Relaxed structures: Fm-3m YH2(111) on Fm-3m NiSi2(111)

1 cell of YH2(111) on 1 of NiSi2(111), with [01-1] along [10-1]; the film is strained by +3.5% and +3.5% in the plane and −0.9% along its normal. The learned potential PET-MAD placed the film on the substrate, for up to three pairs of terminations. DFT then relaxed up to 6 Å on each side of the interface, with the rest of the substrate held and the rest of the film rigid, and the same atoms of each slab alone.

The interface (8 H, 4 Ni, 8 Si and 4 Y atoms), relaxed in r2SCAN+rVV10:
24
Lattice="3.8004 0 0 -1.9002 3.2912 0 0 0 36" pbc="T T F"
Si -0.003 2.198 6.554
Ni 3.797 0.004 7.315
Si 1.897 1.102 8.035
Si 3.798 0.001 9.602
Ni 1.898 1.099 10.399
Si -0.002 2.196 11.149
Si 1.891 1.103 12.717
Ni -0.007 2.199 13.461
Si 3.794 0.004 14.257
Si -0.014 2.204 15.848
Ni 3.789 0.008 16.509
Si 1.891 1.104 17.36
H -0.005 2.201 19.471
Y 3.795 0.007 19.567
H 1.897 1.103 20.495
H 0.001 0.007 21.928
Y 1.903 1.103 22.709
H 0.003 2.201 23.359
H 1.905 1.102 24.922
Y 0.008 2.199 25.641
H 0.006 0.004 26.374
H 0.004 2.194 27.944
Y 0.008 0.004 28.56
H 1.902 1.108 29.455

The strained slab of Fm-3m YH2(111) alone (8 H and 4 Y atoms), relaxed in r2SCAN+rVV10:
12
Lattice="3.8004 0 0 -1.9002 3.2912 0 0 0 24" pbc="T T F"
H 0.018 2.195 6.758
Y 0.02 0 7.662
H 1.918 1.098 8.224
H 0.017 0.002 9.825
Y 1.915 1.1 10.512
H 0.017 2.196 11.256
H 1.912 1.102 12.764
Y 0.015 2.199 13.483
H 0.012 0.004 14.216
H 0.01 2.194 15.787
Y 0.015 0.004 16.402
H 1.908 1.108 17.297
